Relaxed point defects in CaSc4Rh5 (P4/mmm)

Each is one defect in a periodic cell, named by the atoms that it adds and removes. Nearby atoms may have rearranged, and its site needn't be the most stable one. Unless it was free, the lattice is the bulk crystal's, which may come from another functional.

One Ca vacancy (Ca8Rh45Sc36), relaxed in r2SCAN:
89
Lattice="9.6862 0 0 0 9.6862 0 0 0 16.4405" pbc="T T T"
Ca 3.026 0 0
Ca 6.66 0 0
Ca 0 3.026 0
Ca 3.232 3.232 0
Ca 6.454 3.232 0
Ca 3.232 6.454 0
Ca 6.454 6.454 0
Ca 0 6.66 0
Rh 4.843 1.589 1.93
Rh 1.589 4.843 1.93
Rh 4.843 4.843 1.945
Rh 8.097 4.843 1.93
Rh 4.843 8.097 1.93
Rh 1.616 1.616 1.998
Rh 8.07 1.616 1.998
Rh 1.616 8.07 1.998
Rh 8.07 8.07 1.998
Sc 0 0 3.334
Sc 3.234 0 3.39
Sc 6.452 0 3.39
Sc 0 3.234 3.39
Sc 3.226 3.226 3.375
Sc 6.46 3.226 3.375
Sc 0 6.452 3.39
Sc 3.226 6.46 3.375
Sc 6.46 6.46 3.375
Rh 1.615 1.615 5.062
Rh 4.843 1.616 5.054
Rh 8.071 1.615 5.062
Rh 1.616 4.843 5.054
Rh 4.843 4.843 5.056
Rh 8.07 4.843 5.054
Rh 1.615 8.071 5.062
Rh 4.843 8.07 5.054
Rh 8.071 8.071 5.062
Sc 0 0 6.601
Sc 3.227 0 6.614
Sc 6.459 0 6.614
Sc 0 3.227 6.614
Sc 3.228 3.228 6.611
Sc 6.458 3.228 6.611
Sc 0 6.459 6.614
Sc 3.228 6.458 6.611
Sc 6.458 6.458 6.611
Rh 1.613 1.613 8.22
Rh 4.843 1.615 8.22
Rh 8.073 1.613 8.22
Rh 1.615 4.843 8.22
Rh 4.843 4.843 8.22
Rh 8.071 4.843 8.22
Rh 1.613 8.073 8.22
Rh 4.843 8.071 8.22
Rh 8.073 8.073 8.22
Sc 0 0 9.84
Sc 3.227 0 9.827
Sc 6.459 0 9.827
Sc 0 3.227 9.827
Sc 3.228 3.228 9.83
Sc 6.458 3.228 9.83
Sc 0 6.459 9.827
Sc 3.228 6.458 9.83
Sc 6.458 6.458 9.83
Rh 1.615 1.615 11.378
Rh 4.843 1.616 11.386
Rh 8.071 1.615 11.378
Rh 1.616 4.843 11.386
Rh 4.843 4.843 11.385
Rh 8.07 4.843 11.386
Rh 1.615 8.071 11.378
Rh 4.843 8.07 11.386
Rh 8.071 8.071 11.378
Sc 0 0 13.106
Sc 3.234 0 13.051
Sc 6.452 0 13.051
Sc 0 3.234 13.051
Sc 3.226 3.226 13.065
Sc 6.46 3.226 13.065
Sc 0 6.452 13.051
Sc 3.226 6.46 13.065
Sc 6.46 6.46 13.065
Rh 1.616 1.616 14.443
Rh 8.07 1.616 14.443
Rh 1.616 8.07 14.443
Rh 8.07 8.07 14.443
Rh 4.843 1.589 14.51
Rh 1.589 4.843 14.51
Rh 4.843 4.843 14.496
Rh 8.097 4.843 14.51
Rh 4.843 8.097 14.51

One Sc vacancy (Ca9Rh45Sc35), relaxed in r2SCAN:
89
Lattice="9.6862 0 0 0 9.6862 0 0 0 16.4405" pbc="T T T"
Ca 0 0 0.033
Ca 3.225 0 0.009
Ca 6.461 0 0.009
Ca 0 3.225 0.009
Ca 3.226 3.226 0.01
Ca 6.46 3.226 0.01
Ca 0 6.461 0.009
Ca 3.226 6.46 0.01
Ca 6.46 6.46 0.01
Rh 1.598 1.598 1.982
Rh 4.843 1.611 1.969
Rh 8.088 1.598 1.982
Rh 1.611 4.843 1.969
Rh 4.843 4.843 1.967
Rh 8.075 4.843 1.969
Rh 1.598 8.088 1.982
Rh 4.843 8.075 1.969
Rh 8.088 8.088 1.982
Sc 3.225 0 3.415
Sc 6.461 0 3.415
Sc 0 3.225 3.415
Sc 3.22 3.22 3.412
Sc 6.466 3.22 3.412
Sc 0 6.461 3.415
Sc 3.22 6.466 3.412
Sc 6.466 6.466 3.412
Sc 0 0 3.579
Rh 1.636 1.636 5.062
Rh 4.843 1.598 5.078
Rh 8.05 1.636 5.062
Rh 1.598 4.843 5.078
Rh 4.843 4.843 5.065
Rh 8.088 4.843 5.078
Rh 1.636 8.05 5.062
Rh 4.843 8.088 5.078
Rh 8.05 8.05 5.062
Sc 3.133 0 6.62
Sc 6.553 0 6.62
Sc 0 3.133 6.62
Sc 3.224 3.224 6.614
Sc 6.462 3.224 6.614
Sc 3.224 6.462 6.614
Sc 6.462 6.462 6.614
Sc 0 6.553 6.62
Rh 1.636 1.636 8.232
Rh 4.843 1.6 8.207
Rh 8.05 1.636 8.232
Rh 1.6 4.843 8.207
Rh 4.843 4.843 8.216
Rh 8.086 4.843 8.207
Rh 1.636 8.05 8.232
Rh 8.05 8.05 8.232
Rh 4.843 8.086 8.207
Sc 0 0 9.659
Sc 3.225 0 9.812
Sc 6.461 0 9.812
Sc 0 3.225 9.812
Sc 3.222 3.222 9.81
Sc 6.464 3.222 9.81
Sc 0 6.461 9.812
Sc 3.222 6.464 9.81
Sc 6.464 6.464 9.81
Rh 1.606 1.606 11.369
Rh 4.843 1.612 11.379
Rh 8.08 1.606 11.369
Rh 1.612 4.843 11.379
Rh 4.843 4.843 11.381
Rh 8.074 4.843 11.379
Rh 1.606 8.08 11.369
Rh 4.843 8.074 11.379
Rh 8.08 8.08 11.369
Sc 0 0 13.003
Sc 3.225 0 13.044
Sc 6.461 0 13.044
Sc 0 3.225 13.044
Sc 3.226 3.226 13.044
Sc 6.46 3.226 13.044
Sc 0 6.461 13.044
Sc 3.226 6.46 13.044
Sc 6.46 6.46 13.044
Rh 1.608 1.608 14.48
Rh 4.843 1.613 14.483
Rh 8.078 1.608 14.48
Rh 1.613 4.843 14.483
Rh 4.843 4.843 14.484
Rh 8.073 4.843 14.483
Rh 1.608 8.078 14.48
Rh 4.843 8.073 14.483
Rh 8.078 8.078 14.48

One Rh vacancy (Ca9Rh44Sc36), relaxed in r2SCAN:
89
Lattice="9.6862 0 0 0 9.6862 0 0 0 16.4405" pbc="T T T"
Ca 6.457 6.457 0.003
Rh 4.846 1.614 1.969
Rh 8.069 1.614 1.969
Rh 1.614 4.846 1.969
Rh 4.831 4.831 1.956
Rh 8.084 4.831 1.956
Rh 1.614 8.069 1.969
Rh 4.831 8.084 1.956
Rh 8.084 8.084 1.956
Sc 0.005 0.005 3.382
Sc 3.224 0.005 3.382
Sc 0.005 3.224 3.382
Sc 3.224 3.224 3.382
Sc 6.457 3.236 3.391
Sc 3.236 6.457 3.391
Sc 6.457 6.457 3.376
Sc 9.679 6.457 3.391
Sc 6.457 9.679 3.391
Rh 1.614 1.614 5.041
Rh 4.835 1.614 5.048
Rh 8.08 1.614 5.048
Rh 1.614 4.835 5.048
Rh 4.836 4.836 5.048
Rh 8.079 4.836 5.048
Rh 1.614 8.08 5.048
Rh 4.836 8.079 5.048
Rh 8.079 8.079 5.048
Sc 0.002 0.002 6.612
Sc 3.227 0.002 6.612
Sc 6.457 0.001 6.614
Sc 0.002 3.227 6.612
Sc 3.227 3.227 6.612
Sc 6.457 3.228 6.614
Sc 0.001 6.457 6.614
Sc 3.228 6.457 6.614
Sc 6.457 6.457 6.609
Rh 1.614 1.614 8.224
Rh 4.843 1.614 8.218
Rh 8.072 1.614 8.218
Rh 1.614 4.843 8.218
Rh 4.843 4.843 8.216
Rh 8.072 4.843 8.216
Rh 1.614 8.072 8.218
Rh 4.843 8.072 8.216
Rh 8.072 8.072 8.216
Sc 0.001 0.001 9.827
Sc 3.228 0.001 9.827
Sc 6.457 -0.001 9.828
Sc 0.001 3.228 9.827
Sc 3.228 3.228 9.827
Sc 6.457 3.229 9.828
Sc -0.001 6.457 9.828
Sc 3.229 6.457 9.828
Sc 6.457 6.457 9.828
Rh 1.614 1.614 11.374
Rh 4.843 1.614 11.383
Rh 8.072 1.614 11.383
Rh 1.614 4.843 11.383
Rh 4.843 4.843 11.383
Rh 8.072 4.843 11.383
Rh 1.614 8.072 11.383
Rh 4.843 8.072 11.383
Rh 8.072 8.072 11.383
Sc 0.001 0.001 13.054
Sc 3.228 0.001 13.054
Sc 6.457 0 13.056
Sc 0.001 3.228 13.054
Sc 3.228 3.228 13.054
Sc 6.457 3.229 13.056
Sc 0 6.457 13.056
Sc 3.229 6.457 13.056
Sc 6.457 6.457 13.059
Rh 1.614 1.614 14.483
Rh 4.839 1.614 14.49
Rh 8.076 1.614 14.49
Rh 1.614 4.839 14.49
Rh 4.839 4.839 14.488
Rh 8.076 4.839 14.488
Rh 1.614 8.076 14.49
Rh 4.839 8.076 14.488
Rh 8.076 8.076 14.488
Ca 0.003 0.003 16.432
Ca 3.225 0.003 16.432
Ca 0.003 3.225 16.432
Ca 3.225 3.225 16.432
Ca 6.457 3.233 16.433
Ca 3.233 6.457 16.433
Ca 9.681 6.457 16.433
Ca 6.457 9.681 16.433
